Relaxed point defects in MgTe (P63/mmc)

Each is one defect in a periodic cell, named by the atoms that it adds and removes. Nearby atoms may have rearranged, and its site needn't be the most stable one. Unless it was free, the lattice is the bulk crystal's, which may come from another functional.

In in place of one Mg atom (InMg23Te24, charge +1), relaxed in HSE06:
48
Lattice="8.3816 0 -6.8393 -4.1908 7.2587 -6.8393 4.1908 7.2587 6.8393" pbc="T T T"
Mg 4.188 7.249 -10.203
Te 4.182 4.818 -8.552
Te 2.078 8.465 -8.554
Te 6.281 8.454 -8.558
Mg 6.258 3.656 -6.834
Mg 0.044 7.263 -6.841
Mg 4.189 7.257 -6.836
Mg 6.281 10.846 -6.839
Mg 2.095 10.884 -6.84
Te 4.184 2.411 -5.111
Te 8.384 2.436 -5.143
Te 6.291 6.05 -5.134
Te -2.068 6.059 -5.149
Te 2.107 6.064 -5.136
Te 0.006 9.698 -5.123
Te 4.218 9.678 -5.137
Te 8.408 9.674 -5.114
Te 6.305 13.3 -5.141
Mg 6.236 3.638 -3.406
Mg 2.08 3.678 -3.433
Mg 8.352 7.216 -3.43
Mg 0.034 7.294 -3.409
Mg 4.191 7.255 -3.421
Mg 6.301 10.834 -3.403
Mg -2.093 10.885 -3.419
Mg 2.142 10.873 -3.44
Mg 4.193 14.512 -3.42
Te 2.079 1.209 -1.699
Te -0.031 4.834 -1.724
Te 4.17 4.832 -1.704
Te 8.372 4.809 -1.721
Te 6.272 8.443 -1.705
Te 2.097 8.467 -1.708
Te 10.455 8.458 -1.692
Te 0.006 12.076 -1.699
Te 4.193 12.093 -1.729
Mg 2.105 3.669 -0.001
Mg 8.348 7.247 -0.003
Mg 0.003 7.258 -0.002
Mg 4.19 7.252 -0.005
Mg 2.122 10.851 -0.002
Mg 6.287 10.885 0
In 0 14.515 -0.001
Te 6.309 6.049 1.71
Te 2.099 6.053 1.717
Te 4.207 9.692 1.712
Mg 4.196 7.254 3.362
Mg 2.095 10.886 3.418

In in place of one Mg atom (InMg23Te24, charge -1), relaxed in HSE06:
48
Lattice="8.3816 0 -6.8393 -4.1908 7.2587 -6.8393 4.1908 7.2587 6.8393" pbc="T T T"
Mg 4.196 7.256 -10.288
Te 4.166 4.826 -8.542
Te 6.279 8.445 -8.527
Te 2.09 8.451 -8.537
Mg 6.303 3.598 -6.857
Mg 4.196 7.25 -6.858
In -4.188 7.257 -6.84
Mg -0.024 7.262 -6.845
Mg 2.096 10.885 -6.841
Mg 6.302 10.909 -6.847
Te 4.253 2.443 -5.181
Te 0.022 9.652 -5.161
Te 8.369 9.712 -5.17
Te 2.127 6.059 -5.133
Te 6.285 6.06 -5.128
Te 4.207 9.673 -5.14
Te 8.397 2.53 -4.997
Te -1.977 6.022 -4.992
Te 6.216 13.253 -4.996
Mg 2.125 3.651 -3.458
Mg 8.342 7.261 -3.462
Mg 2.107 10.859 -3.453
Mg -2.093 3.627 -3.42
Mg 6.276 3.654 -3.388
Mg 0.04 7.246 -3.379
Mg 4.194 7.256 -3.42
Mg -2.095 10.884 -3.42
Mg 6.253 10.859 -3.382
Mg 4.191 14.513 -3.422
Te 10.359 8.488 -1.851
Te 2.172 1.26 -1.845
Te -0.016 11.98 -1.843
Te 0.017 4.798 -1.668
Te 4.173 4.835 -1.702
Te 8.364 4.858 -1.678
Te 2.096 8.45 -1.715
Te 6.26 8.453 -1.708
Te 4.132 12.069 -1.66
Mg 2.081 3.602 0.01
Mg 8.411 7.248 0.005
Mg 0.001 7.256 0
Mg 4.189 7.26 0.014
Mg 2.081 10.913 0.016
Mg 6.286 10.884 0.001
Te 2.107 6.067 1.686
Te 6.291 6.057 1.694
Te 4.214 9.68 1.701
Mg 4.192 7.253 3.448

In in place of one Mg atom (InMg23Te24, atomic moments summing to 0.6 μB), relaxed in HSE06:
48
Lattice="8.3816 0 -6.8393 -4.1908 7.2587 -6.8393 4.1908 7.2587 6.8393" pbc="T T T"
Mg 4.194 7.256 -10.245
Te 4.172 4.834 -8.547
Te 2.094 8.45 -8.543
Te 6.273 8.444 -8.544
Mg 6.281 3.628 -6.847
Mg 0.009 7.261 -6.844
Mg 4.195 7.254 -6.843
Mg 2.095 10.879 -6.844
Mg 6.29 10.877 -6.846
Te 4.221 2.433 -5.149
Te 8.391 2.481 -5.069
Te -2.026 6.037 -5.07
Te 2.118 6.057 -5.135
Te 6.289 6.051 -5.132
Te 0.018 9.676 -5.141
Te 4.209 9.677 -5.139
Te 8.389 9.693 -5.144
Te 6.263 13.277 -5.069
Mg 6.26 3.64 -3.4
Mg 2.105 3.655 -3.443
Mg 8.353 7.244 -3.445
Mg 0.033 7.269 -3.399
Mg 4.193 7.256 -3.423
Mg 6.282 10.849 -3.399
Mg -2.093 10.886 -3.42
Mg 2.122 10.866 -3.443
Mg 4.191 14.513 -3.422
Te 2.12 1.228 -1.771
Te 10.41 8.471 -1.772
Te -0.002 12.032 -1.772
Te -0.002 4.821 -1.697
Te 4.174 4.84 -1.703
Te 8.364 4.836 -1.702
Te 6.265 8.444 -1.707
Te 2.102 8.454 -1.711
Te 4.168 12.077 -1.695
Mg 2.095 3.631 0.002
Mg 8.379 7.249 0.002
Mg 0 7.26 -0.003
Mg 4.191 7.257 0.003
Mg 2.104 10.881 0.004
Mg 6.291 10.881 -0.003
Te 6.299 6.048 1.697
Te 2.103 6.06 1.697
Te 4.212 9.686 1.702
Mg 4.193 7.255 3.397
Mg 2.099 10.883 3.419
In 4.193 7.257 6.836
